Relaxed surfaces of Sr3Ba2Ge2N6 (C2/c)

Miller indices refer to the conventional cell with roughly a = 10.6 Å, b = 6.7 Å, c = 13.9 Å, beta = 100.5°. A slab's termination, or an adsorbate's site, needn't be the most stable one. Unless it was free, the lattice is the bulk crystal's, which may come from another functional.

A (110) slab (8 Ba, 8 Ge, 24 N and 12 Sr atoms), relaxed in r2SCAN:
52
Lattice="6.2174 0 0 -1.7431 13.7184 0 0 0 26.1513" pbc="T T F"
Sr 4.654 10.407 8.165
Ba 5.159 0.23 8.353
N 0.198 8.882 8.455
Ge 1.703 7.889 8.561
N 0.726 2.065 8.827
N 1.623 6.116 8.778
Sr 2.501 3.795 8.874
Ba 4.969 6.627 9.103
N -0.07 12.729 9.112
N 3.166 8.731 9.216
Ge 1.826 0.844 9.669
Sr 1.437 10.714 9.778
N 3.521 1.491 9.976
N 3.595 11.758 10.281
Sr 5.537 2.641 10.8
Ge -0.968 12.379 10.796
N 3.879 4.6 11.019
N 0.961 0.464 11.441
Ba 1.982 6.514 11.462
Sr 4.318 9.423 11.45
N -0.033 11.196 11.903
Ba 2.134 13.231 12.046
N -0.845 7.158 12.083
Sr 2.34 2.816 12.329
Ge 5 5.295 12.33
N 0.318 4.251 12.627
N 2.949 8.524 13.525
Ge 4.484 7.48 13.822
Sr 0.926 9.959 13.822
N 4.111 5.617 14.069
Ba -0.611 13.262 14.105
N 3.299 1.579 14.249
Sr 5.166 3.352 14.701
Ba 1.285 6.261 14.689
N 2.305 12.311 14.71
N -0.613 8.175 15.132
Ge 4.234 0.396 15.355
Sr 3.947 10.134 15.351
N 5.889 1.016 15.87
N -0.255 11.284 16.176
Sr 1.829 2.061 16.373
Ge 1.44 11.931 16.483
N 0.1 4.044 16.935
N 3.337 0.046 17.039
Ba 4.514 6.148 17.048
Sr 0.766 8.98 17.277
N 2.54 10.71 17.325
N 1.643 6.659 17.374
Ge 1.564 4.886 17.591
N 3.068 3.893 17.696
Ba 4.325 12.545 17.798
Sr 4.829 2.367 17.986

A (11-1) slab (8 Ba, 8 Ge, 24 N and 12 Sr atoms), relaxed in r2SCAN:
52
Lattice="6.2174 0 0 0.7615 14.4095 0 0 0 26.7034" pbc="T T F"
Sr 3.027 3.899 7.952
N 0.974 2.615 8.431
Ba 5.367 0.527 8.831
Ba 2.18 7.73 9.124
N 4.004 5.727 9.32
N 5.645 8.616 9.68
Ge 1.941 1.751 9.76
N 3.664 2.449 9.835
Sr 0.604 10.979 9.927
N 2.529 14.284 9.891
Sr 5.753 3.801 10.048
Ge 5.142 6.857 10.282
N 2.773 10.106 10.428
N 0.444 6.022 11.006
Ge 4.387 9.34 10.97
Sr 3.822 12.453 11.173
N 6.094 13.68 11.259
Sr 2.552 4.755 11.392
Ge 0.785 0.057 11.54
N 0.945 2.005 11.474
N 4.001 7.6 11.724
N 5.424 10.502 11.977
Ba 3.876 1.302 12.416
Ba 1.296 8.432 12.357
N 2.459 13.781 13.014
Sr 5.286 5.904 13.336
Sr 6.702 12.102 13.368
N 3.312 4.225 13.689
Ba 1.133 2.294 14.287
Ba 4.474 9.574 14.346
N 6.564 7.504 14.727
N 1.77 10.406 14.98
N 4.065 1.591 15.229
Ge 4.224 3.54 15.163
Sr 3.218 13.251 15.312
N 5.894 4.326 15.444
Sr 1.949 5.553 15.53
Ge 1.384 8.666 15.734
N 5.326 11.984 15.698
N 2.998 7.9 16.275
Ge 0.629 11.149 16.421
Sr 6.235 14.205 16.655
N 3.241 3.722 16.813
Sr 5.167 7.027 16.776
N 1.345 1.147 16.868
Ge 3.068 1.845 16.943
N 6.343 9.39 17.023
N 1.767 12.279 17.383
Ba 3.591 10.276 17.58
Ba 5.859 3.069 17.873
N 4.035 0.982 18.272
Sr 2.744 14.107 18.751

A (001) slab (4 Ba, 4 Ge, 12 N and 6 Sr atoms), relaxed in r2SCAN:
26
Lattice="6.2174 0 0 2.5046 5.6906 0 0 0 29.2012" pbc="T T F"
Ba 4.666 0.058 7.984
N 6.872 3.589 9.136
Ge 1.303 1.922 9.174
N 3.029 1.494 9.27
N 6.361 0.716 9.955
Sr 4.846 2.775 10.473
Sr 7.937 4.49 11.346
Sr 2.154 0.672 11.689
N 3.2 2.658 12.635
N 5.834 4.272 12.606
Ge 4.25 3.896 13.5
N 3.24 5.567 13.818
Ba 4.133 0.621 14.622
Ba 7.32 2.795 14.58
N 4.5 3.54 15.383
Ge 3.49 5.211 15.701
N 2.036 0.758 16.566
N 8.124 4.835 16.595
Sr 3.082 2.744 17.512
Sr 6.02 4.617 17.855
Sr 0.39 0.641 18.728
N 5.092 2.7 19.246
N 2.207 1.922 19.931
Ge 3.933 1.494 20.028
N 7.086 5.518 20.065
Ba 6.787 3.358 21.217

A (11-2) slab (12 Ba, 12 Ge, 36 N and 18 Sr atoms), relaxed in r2SCAN:
78
Lattice="6.2174 0 0 -2.9513 17.0833 0 0 0 28.6965" pbc="T T F"
Sr 2.999 14.487 8.197
N 0.127 3.038 8.43
Ba -1.603 11.13 8.441
Sr -0.731 7.029 8.509
N 2.597 17.015 8.596
N 1.84 12.149 8.743
Ge 0.448 1.337 8.848
Ba 3.861 3.116 8.783
N -1.01 13.841 8.971
Sr 0.147 16.255 9.058
N 0.231 9.251 9.182
N 3.447 5.842 9.344
Ge 1.343 10.625 9.792
Ge 0.574 13.215 9.753
N 1.767 1.047 10.136
N 1.593 14.617 10.414
Sr 1.977 7.626 10.465
Ba 1.17 4.165 10.556
N 2.852 10.043 10.753
N -0.237 6.505 10.861
N 0.135 11.737 10.936
Ge 4.321 5.673 10.977
Sr 3.106 16.464 11.132
Ba 3.724 12.798 11.314
Sr -1.193 9.033 11.508
N 4.292 3.873 11.673
Sr 2.648 1.36 12.481
N 3.312 6.406 12.474
Sr 1.505 10.691 12.988
Ba 0.747 14.491 12.963
N 4.726 0.205 13.245
Ge 3.291 4.606 13.199
N -1.949 15.354 13.151
N 1.644 3.798 13.311
Sr 5.694 2.637 13.578
Ba 0.196 6.133 13.637
N -0.452 9.183 13.901
N 2.708 12.693 13.906
Ge 3.266 16.674 14.196
Ge -2.416 14.059 14.501
N 1.093 0.957 14.791
N 4.253 4.466 14.795
Ba 3.605 7.516 15.059
Sr -1.893 11.013 15.118
N 2.157 9.852 15.385
Ge 0.51 9.044 15.497
N -0.925 13.444 15.452
N 2.799 15.379 15.546
Sr 2.296 2.959 15.709
Ba 0.103 16.242 15.734
N 0.489 7.244 16.222
Sr 1.153 12.29 16.216
N -0.491 9.777 17.024
Sr 4.994 4.616 17.188
Ba 0.077 0.852 17.383
Sr -2.256 14.269 17.565
Ge -0.52 7.976 17.72
N 3.666 1.913 17.76
N 4.038 7.145 17.836
N 0.949 3.606 17.944
Ba 2.631 9.485 18.14
Sr 1.824 6.023 18.232
N -0.743 16.116 18.282
N 2.034 12.603 18.56
Ge 3.227 0.434 18.944
Ge 2.458 3.024 18.904
N 0.354 7.807 19.353
N 3.57 4.399 19.514
Sr 0.703 14.478 19.639
N 1.86 16.892 19.726
Ge 3.353 12.313 19.848
Ba -0.06 10.534 19.913
N 1.961 1.5 19.953
N -1.748 13.717 20.101
Sr 4.532 6.621 20.187
Ba 5.404 2.52 20.256
N 3.674 10.611 20.267
Sr -2.149 16.246 20.5
